Relaxed structures from a DFT study of an adlayer of atomic C on Si-terminated TaSi2(10-12)

They can include metastable forms and reference structures, such as a clean host or a free molecule. Learned potentials proposed many of the starting structures, and made any amorphous part.

A slab (CSi60Ta27), relaxed in rev-vdW-DF2 with the first 45 atoms held:
88
Lattice="14.3049 0 0 -4.6427 10.6756 0 0 0 22.5" pbc="T T F"
Si 10.787 1.638 6
Si 6.519 2.264 6.038
Si -0.298 5.197 6
Si 9.74 5.822 6.038
Si 2.923 8.755 6
Si -1.344 9.381 6.038
Si 13.721 0.529 6.488
Si 2.636 4.087 6.488
Si 5.857 7.646 6.488
Ta 8.317 0.564 6.88
Si 4.068 1.101 6.86
Ta 11.538 4.123 6.88
Si 7.289 4.66 6.86
Ta 0.454 7.681 6.88
Si 10.509 8.218 6.86
Ta 0.257 3.004 7.31
Ta 3.478 6.563 7.31
Ta 6.698 10.121 7.31
Ta 1.67 0.107 7.74
Ta 4.891 3.665 7.74
Ta 8.112 7.224 7.74
Si 9.069 3.049 7.759
Si -2.015 6.607 7.759
Si 1.205 10.166 7.759
Si 12.182 1.921 8.132
Si 1.098 5.48 8.132
Si 4.319 9.038 8.132
Si 6.761 2.045 8.581
Si 2.493 2.671 8.62
Si 9.981 5.604 8.581
Si 5.714 6.229 8.62
Si -1.103 9.162 8.581
Si 8.935 9.788 8.62
Si 9.695 0.936 9.069
Si -1.389 4.494 9.069
Si 1.831 8.053 9.069
Si 0.042 1.508 9.442
Si 3.263 5.067 9.442
Si 6.483 8.625 9.442
Ta 4.291 0.971 9.461
Ta 7.512 4.53 9.461
Ta 10.733 8.088 9.461
Ta 10.536 3.411 9.891
Ta -0.548 6.97 9.891
Ta 2.672 10.528 9.891
Ta 11.935 0.504 10.314
Si 5.046 3.441 10.311
Ta 0.866 4.069 10.293
Si 8.254 6.994 10.303
Ta 4.083 7.627 10.297
Si -2.799 10.577 10.323
Si 8.183 2.326 10.7
Si 11.408 5.875 10.686
Si 0.333 9.423 10.686
Si 2.733 2.478 11.227
Si 12.784 3.054 11.165
Si 5.918 6.008 11.245
Si 1.682 6.623 11.156
Si 9.145 9.543 11.16
Si 4.915 10.191 11.172
Si 5.674 1.354 11.704
Si 8.866 4.901 11.713
Si -2.214 8.45 11.706
Ta 3.508 4.973 12.027
Ta 6.705 8.501 12.022
Ta 0.342 1.348 12.095
Si 10.403 1.926 12.192
Si -0.694 5.486 12.225
Si 2.54 9.043 12.212
Ta 6.547 3.785 12.383
Ta 9.752 7.3 12.364
Ta 3.311 0.256 12.461
Ta 7.919 0.911 12.847
Ta 11.143 4.456 12.817
Ta 0.041 8.048 12.841
Si 1.102 3.868 12.929
Si 4.336 7.415 12.936
Si 12.294 0.198 13.007
Si 4.215 2.688 13.228
Si 7.352 6.201 13.238
C 1.525 0.161 13.41
Si 9.837 9.612 13.529
Si 12.716 2.591 13.59
Si 8.875 3.307 13.617
Si 1.76 6.297 13.569
Si -2.228 6.869 13.623
Si 4.966 9.817 13.579
Si 1.032 10.429 13.643

A slab (CSi60Ta27), relaxed in rev-vdW-DF2 with the first 45 atoms held:
88
Lattice="14.3049 0 0 -4.6427 10.6756 0 0 0 22.5" pbc="T T F"
Si 10.787 1.638 6
Si 6.519 2.264 6.038
Si -0.298 5.197 6
Si 9.74 5.822 6.038
Si 2.923 8.755 6
Si -1.344 9.381 6.038
Si 13.721 0.529 6.488
Si 2.636 4.087 6.488
Si 5.857 7.646 6.488
Ta 8.317 0.564 6.88
Si 4.068 1.101 6.86
Ta 11.538 4.123 6.88
Si 7.289 4.66 6.86
Ta 0.454 7.681 6.88
Si 10.509 8.218 6.86
Ta 0.257 3.004 7.31
Ta 3.478 6.563 7.31
Ta 6.698 10.121 7.31
Ta 1.67 0.107 7.74
Ta 4.891 3.665 7.74
Ta 8.112 7.224 7.74
Si 9.069 3.049 7.759
Si -2.015 6.607 7.759
Si 1.205 10.166 7.759
Si 12.182 1.921 8.132
Si 1.098 5.48 8.132
Si 4.319 9.038 8.132
Si 6.761 2.045 8.581
Si 2.493 2.671 8.62
Si 9.981 5.604 8.581
Si 5.714 6.229 8.62
Si -1.103 9.162 8.581
Si 8.935 9.788 8.62
Si 9.695 0.936 9.069
Si -1.389 4.494 9.069
Si 1.831 8.053 9.069
Si 0.042 1.508 9.442
Si 3.263 5.067 9.442
Si 6.483 8.625 9.442
Ta 4.291 0.971 9.461
Ta 7.512 4.53 9.461
Ta 10.733 8.088 9.461
Ta 10.536 3.411 9.891
Ta -0.548 6.97 9.891
Ta 2.672 10.528 9.891
Ta 11.956 0.523 10.297
Si 5.055 3.44 10.323
Ta 0.861 4.073 10.303
Si 8.274 7.011 10.315
Ta 4.086 7.621 10.301
Si -2.814 10.559 10.313
Si 8.17 2.32 10.72
Si 11.394 5.89 10.7
Si 0.315 9.441 10.698
Si 12.775 3.084 11.168
Si 1.684 6.639 11.17
Si 9.172 9.591 11.235
Si 4.912 10.179 11.226
Si 2.692 2.445 11.254
Si 5.946 6.024 11.271
Si 5.673 1.359 11.749
Si 8.854 4.91 11.713
Si -2.236 8.483 11.726
Ta 6.764 8.546 11.936
Ta 0.277 1.408 12.035
Ta 3.484 4.947 11.994
Si 10.379 1.971 12.181
Si -0.705 5.489 12.199
Si 2.548 9.036 12.223
Ta 3.325 0.225 12.392
Ta 6.517 3.789 12.419
Ta 9.735 7.357 12.409
Ta 11.115 4.496 12.843
Ta 0.036 8.03 12.838
Si 12.13 0.346 12.94
Ta 7.964 0.877 12.855
Si 1.114 3.858 12.939
Si 4.152 7.301 12.981
Si 4.141 2.663 13.241
Si -3.744 9.777 13.265
Si 7.08 6.511 13.521
Si 12.802 2.717 13.583
Si 8.851 3.311 13.642
Si 1.729 6.239 13.587
Si -2.235 6.894 13.626
Si 1.018 10.407 13.632
C 5.699 7.916 13.809
Si 5.293 9.777 13.8

A slab (CSi60Ta27), relaxed in rev-vdW-DF2 with the first 45 atoms held:
88
Lattice="14.3049 0 0 -4.6427 10.6756 0 0 0 22.5" pbc="T T F"
Si 10.787 1.638 6
Si 6.519 2.264 6.038
Si -0.298 5.197 6
Si 9.74 5.822 6.038
Si 2.923 8.755 6
Si -1.344 9.381 6.038
Si 13.721 0.529 6.488
Si 2.636 4.087 6.488
Si 5.857 7.646 6.488
Ta 8.317 0.564 6.88
Si 4.068 1.101 6.86
Ta 11.538 4.123 6.88
Si 7.289 4.66 6.86
Ta 0.454 7.681 6.88
Si 10.509 8.218 6.86
Ta 0.257 3.004 7.31
Ta 3.478 6.563 7.31
Ta 6.698 10.121 7.31
Ta 1.67 0.107 7.74
Ta 4.891 3.665 7.74
Ta 8.112 7.224 7.74
Si 9.069 3.049 7.759
Si -2.015 6.607 7.759
Si 1.205 10.166 7.759
Si 12.182 1.921 8.132
Si 1.098 5.48 8.132
Si 4.319 9.038 8.132
Si 6.761 2.045 8.581
Si 2.493 2.671 8.62
Si 9.981 5.604 8.581
Si 5.714 6.229 8.62
Si -1.103 9.162 8.581
Si 8.935 9.788 8.62
Si 9.695 0.936 9.069
Si -1.389 4.494 9.069
Si 1.831 8.053 9.069
Si 0.042 1.508 9.442
Si 3.263 5.067 9.442
Si 6.483 8.625 9.442
Ta 4.291 0.971 9.461
Ta 7.512 4.53 9.461
Ta 10.733 8.088 9.461
Ta 10.536 3.411 9.891
Ta -0.548 6.97 9.891
Ta 2.672 10.528 9.891
Ta 11.947 0.519 10.308
Si 5.062 3.448 10.323
Ta 0.865 4.076 10.301
Si 8.268 7.004 10.307
Ta 4.086 7.636 10.308
Si -2.814 10.557 10.31
Si 8.179 2.307 10.707
Si 11.394 5.883 10.69
Si 0.309 9.44 10.692
Si 2.695 2.453 11.235
Si 12.778 3.077 11.162
Si 5.929 6.003 11.23
Si 1.697 6.642 11.173
Si 4.921 10.184 11.175
Si 9.144 9.588 11.26
Si 5.64 1.347 11.677
Si 8.875 4.928 11.715
Si -2.226 8.477 11.712
Ta 0.29 1.412 12.026
Ta 3.504 4.967 12.028
Ta 6.739 8.522 12.02
Si 10.397 1.938 12.184
Si -0.672 5.484 12.203
Si 2.536 8.996 12.194
Ta 3.332 0.224 12.389
Ta 9.753 7.358 12.39
Ta 6.568 3.763 12.511
Ta 11.161 4.497 12.844
Ta 0.037 8.024 12.833
Si 12.198 0.304 12.946
Ta 7.877 0.95 12.905
Si 1.127 3.829 12.94
Si 4.391 7.35 12.957
Si 4.091 2.675 13.239
Si 7.316 6.272 13.249
Si -3.714 9.791 13.25
Si 12.856 2.72 13.57
Si 1.664 6.201 13.58
Si -2.217 6.881 13.617
Si 4.905 9.736 13.583
Si 0.986 10.362 13.585
Si 9.081 3.469 13.849
C 7.498 2.638 14.009

A slab (C3Si60Ta27), relaxed in rev-vdW-DF2 with the first 45 atoms held:
90
Lattice="14.3049 0 0 -4.6427 10.6756 0 0 0 22.5" pbc="T T F"
Si 10.787 1.638 6
Si 6.519 2.264 6.038
Si -0.298 5.197 6
Si 9.74 5.822 6.038
Si 2.923 8.755 6
Si -1.344 9.381 6.038
Si 13.721 0.529 6.488
Si 2.636 4.087 6.488
Si 5.857 7.646 6.488
Ta 8.317 0.564 6.88
Si 4.068 1.101 6.86
Ta 11.538 4.123 6.88
Si 7.289 4.66 6.86
Ta 0.454 7.681 6.88
Si 10.509 8.218 6.86
Ta 0.257 3.004 7.31
Ta 3.478 6.563 7.31
Ta 6.698 10.121 7.31
Ta 1.67 0.107 7.74
Ta 4.891 3.665 7.74
Ta 8.112 7.224 7.74
Si 9.069 3.049 7.759
Si -2.015 6.607 7.759
Si 1.205 10.166 7.759
Si 12.182 1.921 8.132
Si 1.098 5.48 8.132
Si 4.319 9.038 8.132
Si 6.761 2.045 8.581
Si 2.493 2.671 8.62
Si 9.981 5.604 8.581
Si 5.714 6.229 8.62
Si -1.103 9.162 8.581
Si 8.935 9.788 8.62
Si 9.695 0.936 9.069
Si -1.389 4.494 9.069
Si 1.831 8.053 9.069
Si 0.042 1.508 9.442
Si 3.263 5.067 9.442
Si 6.483 8.625 9.442
Ta 4.291 0.971 9.461
Ta 7.512 4.53 9.461
Ta 10.733 8.088 9.461
Ta 10.536 3.411 9.891
Ta -0.548 6.97 9.891
Ta 2.672 10.528 9.891
Ta 11.941 0.497 10.312
Si 5.046 3.45 10.314
Ta 0.857 4.055 10.312
Si 8.266 7.008 10.314
Ta 4.078 7.614 10.312
Si -2.818 10.567 10.314
Si 8.207 2.302 10.682
Si 11.427 5.861 10.682
Si 0.343 9.419 10.682
Si 2.731 2.44 11.159
Si 12.779 3.059 11.168
Si 5.951 5.998 11.159
Si 1.694 6.617 11.168
Si 9.172 9.557 11.159
Si 4.915 10.176 11.168
Si 5.663 1.32 11.707
Si 8.883 4.879 11.707
Si -2.201 8.437 11.707
Ta 0.315 1.345 12.045
Ta 3.536 4.904 12.045
Ta 6.756 8.462 12.045
Si 10.394 1.92 12.2
Si -0.691 5.479 12.2
Si 2.53 9.037 12.2
Ta 3.292 0.199 12.43
Ta 6.513 3.757 12.43
Ta 9.734 7.316 12.431
Ta 7.921 0.902 12.829
Ta 11.142 4.46 12.829
Ta 0.058 8.019 12.829
Si 12.289 0.212 13.036
Si 1.204 3.77 13.035
Si 4.425 7.329 13.035
C 1.499 0.137 13.364
C 4.72 3.696 13.364
C 7.94 7.255 13.364
Si 3.342 2.542 13.599
Si 12.77 2.615 13.58
Si 8.886 3.291 13.635
Si 6.563 6.1 13.599
Si 1.686 6.173 13.58
Si -2.199 6.85 13.635
Si 4.906 9.731 13.58
Si 9.784 9.659 13.6
Si 1.022 10.408 13.635

A slab (C3Si60Ta27), relaxed in rev-vdW-DF2 with the first 45 atoms held:
90
Lattice="14.3049 0 0 -4.6427 10.6756 0 0 0 22.5" pbc="T T F"
Si 10.787 1.638 6
Si 6.519 2.264 6.038
Si -0.298 5.197 6
Si 9.74 5.822 6.038
Si 2.923 8.755 6
Si -1.344 9.381 6.038
Si 13.721 0.529 6.488
Si 2.636 4.087 6.488
Si 5.857 7.646 6.488
Ta 8.317 0.564 6.88
Si 4.068 1.101 6.86
Ta 11.538 4.123 6.88
Si 7.289 4.66 6.86
Ta 0.454 7.681 6.88
Si 10.509 8.218 6.86
Ta 0.257 3.004 7.31
Ta 3.478 6.563 7.31
Ta 6.698 10.121 7.31
Ta 1.67 0.107 7.74
Ta 4.891 3.665 7.74
Ta 8.112 7.224 7.74
Si 9.069 3.049 7.759
Si -2.015 6.607 7.759
Si 1.205 10.166 7.759
Si 12.182 1.921 8.132
Si 1.098 5.48 8.132
Si 4.319 9.038 8.132
Si 6.761 2.045 8.581
Si 2.493 2.671 8.62
Si 9.981 5.604 8.581
Si 5.714 6.229 8.62
Si -1.103 9.162 8.581
Si 8.935 9.788 8.62
Si 9.695 0.936 9.069
Si -1.389 4.494 9.069
Si 1.831 8.053 9.069
Si 0.042 1.508 9.442
Si 3.263 5.067 9.442
Si 6.483 8.625 9.442
Ta 4.291 0.971 9.461
Ta 7.512 4.53 9.461
Ta 10.733 8.088 9.461
Ta 10.536 3.411 9.891
Ta -0.548 6.97 9.891
Ta 2.672 10.528 9.891
Ta 11.952 0.514 10.294
Si 5.051 3.444 10.311
Ta 0.86 4.067 10.305
Si 8.283 7.012 10.297
Ta 4.058 7.622 10.295
Si -2.798 10.57 10.32
Si 8.167 2.326 10.719
Si 11.404 5.854 10.678
Si 0.312 9.418 10.696
Si 2.695 2.428 11.219
Si 12.77 3.066 11.157
Si 5.907 6.017 11.197
Si 1.67 6.598 11.159
Si 9.161 9.597 11.198
Si 4.927 10.138 11.214
Si -2.18 8.478 11.649
Si 5.676 1.39 11.741
Si 8.784 4.953 11.786
Ta 0.268 1.408 12.038
Ta 3.482 4.935 11.986
Ta 6.796 8.436 12.039
Si 10.371 1.959 12.173
Si -0.726 5.429 12.158
Si 2.47 9.114 12.155
Ta 9.797 7.371 12.408
Ta 3.358 0.204 12.496
Ta 6.442 3.817 12.453
Ta 11.097 4.473 12.828
Si 12.12 0.321 12.934
Ta 7.979 0.899 12.859
Si 3.896 7.362 12.95
Ta 0.007 8.063 12.904
Si 1.142 3.837 12.957
Si -3.722 9.819 13.217
Si 4.054 2.691 13.252
C 8.049 7.062 13.291
Si 12.79 2.716 13.577
Si 8.832 3.324 13.645
Si 1.7 6.186 13.605
Si -2.2 6.791 13.598
Si 6.461 6.328 13.782
C 5.415 7.915 13.838
Si 5.21 9.795 13.757
Si 1.22 10.639 13.889
C -0.338 9.752 13.996

A slab (C3Si60Ta27), relaxed in rev-vdW-DF2 with the first 45 atoms held:
90
Lattice="14.3049 0 0 -4.6427 10.6756 0 0 0 22.5" pbc="T T F"
Si 10.787 1.638 6
Si 6.519 2.264 6.038
Si -0.298 5.197 6
Si 9.74 5.822 6.038
Si 2.923 8.755 6
Si -1.344 9.381 6.038
Si 13.721 0.529 6.488
Si 2.636 4.087 6.488
Si 5.857 7.646 6.488
Ta 8.317 0.564 6.88
Si 4.068 1.101 6.86
Ta 11.538 4.123 6.88
Si 7.289 4.66 6.86
Ta 0.454 7.681 6.88
Si 10.509 8.218 6.86
Ta 0.257 3.004 7.31
Ta 3.478 6.563 7.31
Ta 6.698 10.121 7.31
Ta 1.67 0.107 7.74
Ta 4.891 3.665 7.74
Ta 8.112 7.224 7.74
Si 9.069 3.049 7.759
Si -2.015 6.607 7.759
Si 1.205 10.166 7.759
Si 12.182 1.921 8.132
Si 1.098 5.48 8.132
Si 4.319 9.038 8.132
Si 6.761 2.045 8.581
Si 2.493 2.671 8.62
Si 9.981 5.604 8.581
Si 5.714 6.229 8.62
Si -1.103 9.162 8.581
Si 8.935 9.788 8.62
Si 9.695 0.936 9.069
Si -1.389 4.494 9.069
Si 1.831 8.053 9.069
Si 0.042 1.508 9.442
Si 3.263 5.067 9.442
Si 6.483 8.625 9.442
Ta 4.291 0.971 9.461
Ta 7.512 4.53 9.461
Ta 10.733 8.088 9.461
Ta 10.536 3.411 9.891
Ta -0.548 6.97 9.891
Ta 2.672 10.528 9.891
Ta 11.935 0.504 10.315
Si 5.074 3.462 10.338
Ta 0.856 4.06 10.323
Si 8.254 6.995 10.305
Ta 4.089 7.628 10.29
Si -2.812 10.57 10.308
Si 8.196 2.273 10.689
Si 11.41 5.881 10.681
Si 0.323 9.419 10.672
Si 9.146 9.541 11.15
Si 2.729 2.46 11.176
Si 12.793 3.047 11.162
Si 5.963 6.027 11.203
Si 1.692 6.614 11.162
Si 4.916 10.157 11.153
Si 5.67 1.325 11.665
Si 8.901 4.926 11.699
Si -2.225 8.447 11.707
Ta 0.314 1.311 12.046
Ta 6.716 8.501 12.019
Ta 3.575 4.962 12.068
Si 10.415 1.931 12.158
Si -0.669 5.482 12.184
Si 2.514 8.98 12.18
Ta 3.281 0.219 12.438
Ta 9.749 7.303 12.364
Ta 6.54 3.785 12.609
Ta 11.194 4.467 12.815
Ta 0.04 8.011 12.81
Ta 7.869 0.969 12.928
Si 4.332 7.46 12.939
Si 12.258 0.271 13.007
Si 1.22 3.741 13.079
Si 7.379 6.263 13.249
C 1.496 0.077 13.375
C 4.693 3.829 13.432
Si 9.75 9.605 13.548
Si 3.378 2.577 13.609
Si 12.892 2.688 13.584
Si 1.62 6.131 13.586
Si -2.219 6.862 13.603
Si 5.051 9.886 13.578
Si 1.004 10.332 13.593
Si 9.186 3.482 13.894
C 7.621 2.657 14.023

A slab (C3Si60Ta27), relaxed in rev-vdW-DF2 with the first 45 atoms held:
90
Lattice="14.3049 0 0 -4.6427 10.6756 0 0 0 22.5" pbc="T T F"
Si 10.787 1.638 6
Si 6.519 2.264 6.038
Si -0.298 5.197 6
Si 9.74 5.822 6.038
Si 2.923 8.755 6
Si -1.344 9.381 6.038
Si 13.721 0.529 6.488
Si 2.636 4.087 6.488
Si 5.857 7.646 6.488
Ta 8.317 0.564 6.88
Si 4.068 1.101 6.86
Ta 11.538 4.123 6.88
Si 7.289 4.66 6.86
Ta 0.454 7.681 6.88
Si 10.509 8.218 6.86
Ta 0.257 3.004 7.31
Ta 3.478 6.563 7.31
Ta 6.698 10.121 7.31
Ta 1.67 0.107 7.74
Ta 4.891 3.665 7.74
Ta 8.112 7.224 7.74
Si 9.069 3.049 7.759
Si -2.015 6.607 7.759
Si 1.205 10.166 7.759
Si 12.182 1.921 8.132
Si 1.098 5.48 8.132
Si 4.319 9.038 8.132
Si 6.761 2.045 8.581
Si 2.493 2.671 8.62
Si 9.981 5.604 8.581
Si 5.714 6.229 8.62
Si -1.103 9.162 8.581
Si 8.935 9.788 8.62
Si 9.695 0.936 9.069
Si -1.389 4.494 9.069
Si 1.831 8.053 9.069
Si 0.042 1.508 9.442
Si 3.263 5.067 9.442
Si 6.483 8.625 9.442
Ta 4.291 0.971 9.461
Ta 7.512 4.53 9.461
Ta 10.733 8.088 9.461
Ta 10.536 3.411 9.891
Ta -0.548 6.97 9.891
Ta 2.672 10.528 9.891
Ta 11.937 0.521 10.316
Si 5.06 3.454 10.325
Ta 0.866 4.074 10.294
Si 8.26 6.998 10.307
Ta 4.088 7.627 10.308
Si -2.798 10.575 10.321
Si 8.179 2.3 10.726
Si 11.399 5.88 10.684
Si 0.321 9.419 10.688
Si 9.166 9.562 11.145
Si 2.709 2.458 11.211
Si 12.785 3.063 11.161
Si 1.681 6.627 11.16
Si 4.93 10.181 11.214
Si 5.95 6.014 11.255
Si 5.691 1.345 11.69
Si 8.879 4.878 11.676
Si -2.256 8.462 11.731
Ta 6.74 8.524 11.922
Ta 3.482 4.947 12.008
Ta 0.333 1.342 12.088
Si 10.376 1.956 12.157
Si -0.72 5.491 12.204
Si 2.537 8.995 12.212
Ta 9.702 7.302 12.4
Ta 3.312 0.252 12.474
Ta 6.549 3.76 12.526
Ta 11.148 4.482 12.826
Ta 0.014 8.033 12.842
Ta 7.946 0.908 12.937
Si 1.083 3.899 12.928
Si 12.223 0.258 13.044
Si 4.155 7.302 12.992
Si 4.15 2.693 13.232
C 1.505 0.111 13.392
Si 7.077 6.501 13.52
Si 12.797 2.664 13.589
Si 1.758 6.295 13.59
Si -2.255 6.9 13.634
Si 9.769 9.617 13.553
Si 1.03 10.332 13.627
Si 9.058 3.436 13.834
C 5.713 7.912 13.808
Si 5.351 9.79 13.784
C 7.451 2.599 13.997

A slab (C6Si60Ta27), relaxed in rev-vdW-DF2 with the first 45 atoms held:
93
Lattice="14.3049 0 0 -4.6427 10.6756 0 0 0 22.5" pbc="T T F"
Si 10.787 1.638 6
Si 6.519 2.264 6.038
Si -0.298 5.197 6
Si 9.74 5.822 6.038
Si 2.923 8.755 6
Si -1.344 9.381 6.038
Si 13.721 0.529 6.488
Si 2.636 4.087 6.488
Si 5.857 7.646 6.488
Ta 8.317 0.564 6.88
Si 4.068 1.101 6.86
Ta 11.538 4.123 6.88
Si 7.289 4.66 6.86
Ta 0.454 7.681 6.88
Si 10.509 8.218 6.86
Ta 0.257 3.004 7.31
Ta 3.478 6.563 7.31
Ta 6.698 10.121 7.31
Ta 1.67 0.107 7.74
Ta 4.891 3.665 7.74
Ta 8.112 7.224 7.74
Si 9.069 3.049 7.759
Si -2.015 6.607 7.759
Si 1.205 10.166 7.759
Si 12.182 1.921 8.132
Si 1.098 5.48 8.132
Si 4.319 9.038 8.132
Si 6.761 2.045 8.581
Si 2.493 2.671 8.62
Si 9.981 5.604 8.581
Si 5.714 6.229 8.62
Si -1.103 9.162 8.581
Si 8.935 9.788 8.62
Si 9.695 0.936 9.069
Si -1.389 4.494 9.069
Si 1.831 8.053 9.069
Si 0.042 1.508 9.442
Si 3.263 5.067 9.442
Si 6.483 8.625 9.442
Ta 4.291 0.971 9.461
Ta 7.512 4.53 9.461
Ta 10.733 8.088 9.461
Ta 10.536 3.411 9.891
Ta -0.548 6.97 9.891
Ta 2.672 10.528 9.891
Ta 11.921 0.513 10.289
Si 5.068 3.471 10.33
Ta 0.858 4.064 10.303
Si 8.285 7.015 10.333
Ta 4.084 7.623 10.294
Si -2.788 10.567 10.304
Si 8.137 2.304 10.703
Si 11.385 5.853 10.714
Si 0.304 9.409 10.695
Si 2.759 2.498 11.208
Si 12.792 2.996 11.189
Si 5.973 6.027 11.226
Si 1.679 6.597 11.209
Si 9.142 9.574 11.163
Si 4.888 10.149 11.182
Si 5.7 1.35 11.646
Si 8.841 4.921 11.716
Si -2.267 8.528 11.822
Ta 3.54 4.981 11.922
Ta 6.725 8.536 11.933
Ta 0.354 1.29 12.043
Si 10.284 1.963 12.109
Si -0.718 5.504 12.149
Si 2.504 9.035 12.142
Ta 3.327 0.289 12.436
Ta 6.527 3.767 12.545
Ta 9.665 7.344 12.589
Ta 7.891 0.93 12.91
Ta 11.144 4.494 12.919
Ta 0.097 7.992 12.852
Si 11.733 0.28 12.961
Si 0.848 3.752 12.97
Si 4.053 7.334 12.976
C -3.043 10.599 13.322
Si 3.811 2.976 13.525
Si 6.978 6.533 13.55
Si 1.005 10.329 13.632
C 13.261 0.786 13.831
Si 13.067 2.657 13.763
Si 9.014 3.407 13.823
C 2.41 4.311 13.793
Si 2.012 6.161 13.786
C 5.606 7.888 13.809
Si 5.174 9.721 13.795
Si 9.65 9.881 13.791
Si -1.999 7.045 13.867
C 7.421 2.581 14.025
C 10.713 6.211 13.983

A slab (C6Si60Ta27), relaxed in rev-vdW-DF2 with the first 45 atoms held:
93
Lattice="14.3049 0 0 -4.6427 10.6756 0 0 0 22.5" pbc="T T F"
Si 10.787 1.638 6
Si 6.519 2.264 6.038
Si -0.298 5.197 6
Si 9.74 5.822 6.038
Si 2.923 8.755 6
Si -1.344 9.381 6.038
Si 13.721 0.529 6.488
Si 2.636 4.087 6.488
Si 5.857 7.646 6.488
Ta 8.317 0.564 6.88
Si 4.068 1.101 6.86
Ta 11.538 4.123 6.88
Si 7.289 4.66 6.86
Ta 0.454 7.681 6.88
Si 10.509 8.218 6.86
Ta 0.257 3.004 7.31
Ta 3.478 6.563 7.31
Ta 6.698 10.121 7.31
Ta 1.67 0.107 7.74
Ta 4.891 3.665 7.74
Ta 8.112 7.224 7.74
Si 9.069 3.049 7.759
Si -2.015 6.607 7.759
Si 1.205 10.166 7.759
Si 12.182 1.921 8.132
Si 1.098 5.48 8.132
Si 4.319 9.038 8.132
Si 6.761 2.045 8.581
Si 2.493 2.671 8.62
Si 9.981 5.604 8.581
Si 5.714 6.229 8.62
Si -1.103 9.162 8.581
Si 8.935 9.788 8.62
Si 9.695 0.936 9.069
Si -1.389 4.494 9.069
Si 1.831 8.053 9.069
Si 0.042 1.508 9.442
Si 3.263 5.067 9.442
Si 6.483 8.625 9.442
Ta 4.291 0.971 9.461
Ta 7.512 4.53 9.461
Ta 10.733 8.088 9.461
Ta 10.536 3.411 9.891
Ta -0.548 6.97 9.891
Ta 2.672 10.528 9.891
Ta 11.935 0.515 10.326
Si 5.059 3.463 10.333
Ta 0.862 4.053 10.297
Si 8.274 7.004 10.267
Ta 4.061 7.629 10.297
Si -2.781 10.59 10.333
Si 8.178 2.305 10.705
Si 11.391 5.856 10.656
Si 0.298 9.392 10.687
Si 5.922 6.018 11.149
Si 9.151 9.572 11.145
Si 2.761 2.474 11.216
Si 12.769 3.048 11.152
Si 1.665 6.59 11.191
Si 4.953 10.135 11.199
Si 5.684 1.379 11.668
Si -2.172 8.477 11.692
Ta 3.497 4.982 11.932
Si 8.72 4.993 11.862
Ta 0.305 1.34 12.031
Ta 6.789 8.395 12.009
Si 10.357 1.953 12.122
Si 2.458 9.064 12.091
Si -0.721 5.444 12.156
Ta 9.779 7.336 12.357
Ta 6.427 3.79 12.597
Ta 3.297 0.25 12.65
Ta 11.121 4.464 12.799
Ta 7.972 0.937 12.924
Ta 0.032 8.061 12.918
Si 0.824 3.742 12.977
Si 3.904 7.399 12.986
Si 12.253 0.241 13.09
C 8.04 6.858 13.2
C 1.441 0.235 13.439
Si 12.774 2.632 13.594
Si 3.772 2.993 13.557
Si -2.212 6.765 13.595
Si 9.765 9.667 13.578
Si 5.319 9.824 13.724
Si 9.066 3.427 13.832
C 2.379 4.318 13.81
Si 1.951 6.158 13.793
Si 6.403 6.308 13.772
C 5.449 7.935 13.837
Si 1.288 10.517 13.859
C 7.441 2.639 13.981
C -0.295 9.726 14.041

A slab (C6Si60Ta27), relaxed in rev-vdW-DF2 with the first 45 atoms held:
93
Lattice="14.3049 0 0 -4.6427 10.6756 0 0 0 22.5" pbc="T T F"
Si 10.787 1.638 6
Si 6.519 2.264 6.038
Si -0.298 5.197 6
Si 9.74 5.822 6.038
Si 2.923 8.755 6
Si -1.344 9.381 6.038
Si 13.721 0.529 6.488
Si 2.636 4.087 6.488
Si 5.857 7.646 6.488
Ta 8.317 0.564 6.88
Si 4.068 1.101 6.86
Ta 11.538 4.123 6.88
Si 7.289 4.66 6.86
Ta 0.454 7.681 6.88
Si 10.509 8.218 6.86
Ta 0.257 3.004 7.31
Ta 3.478 6.563 7.31
Ta 6.698 10.121 7.31
Ta 1.67 0.107 7.74
Ta 4.891 3.665 7.74
Ta 8.112 7.224 7.74
Si 9.069 3.049 7.759
Si -2.015 6.607 7.759
Si 1.205 10.166 7.759
Si 12.182 1.921 8.132
Si 1.098 5.48 8.132
Si 4.319 9.038 8.132
Si 6.761 2.045 8.581
Si 2.493 2.671 8.62
Si 9.981 5.604 8.581
Si 5.714 6.229 8.62
Si -1.103 9.162 8.581
Si 8.935 9.788 8.62
Si 9.695 0.936 9.069
Si -1.389 4.494 9.069
Si 1.831 8.053 9.069
Si 0.042 1.508 9.442
Si 3.263 5.067 9.442
Si 6.483 8.625 9.442
Ta 4.291 0.971 9.461
Ta 7.512 4.53 9.461
Ta 10.733 8.088 9.461
Ta 10.536 3.411 9.891
Ta -0.548 6.97 9.891
Ta 2.672 10.528 9.891
Ta 11.941 0.509 10.302
Si 5.084 3.465 10.319
Ta 0.839 4.066 10.285
Si 8.286 7.026 10.326
Ta 4.086 7.614 10.299
Si -2.807 10.565 10.318
Si 8.156 2.269 10.696
Si 11.376 5.86 10.696
Si 0.286 9.442 10.722
Si 2.728 2.47 11.17
Si 12.757 3.024 11.184
Si 5.988 6.035 11.205
Si 1.692 6.571 11.201
Si 9.198 9.596 11.222
Si 4.909 10.145 11.191
Si 8.945 4.94 11.63
Si 5.576 1.382 11.77
Si -2.229 8.509 11.756
Ta 0.309 1.415 11.944
Ta 6.752 8.525 11.925
Ta 3.562 4.877 12.03
Si 10.351 1.883 12.096
Si -0.769 5.578 12.125
Si 2.499 9.029 12.15
Ta 3.193 0.27 12.47
Ta 9.723 7.343 12.544
Ta 6.58 3.809 12.603
Ta 7.891 0.922 12.905
Si 0.645 3.849 12.934
Ta 11.164 4.498 12.91
Ta 0.097 7.996 12.851
Si 11.914 0.203 12.986
Si 4.062 7.319 12.977
C 4.771 3.601 13.343
Si 7.024 6.548 13.535
Si -4.088 10.056 13.547
Si 0.94 10.362 13.593
C 13.476 0.773 13.787
Si 13.069 2.611 13.796
Si 3.207 2.778 13.773
Si 9.161 3.34 13.834
C 2.153 4.346 13.832
Si 1.948 6.212 13.767
C 5.626 7.872 13.798
Si 5.235 9.721 13.796
Si -2.014 7.096 13.879
C 7.564 2.587 14.031
C 10.731 6.211 13.973
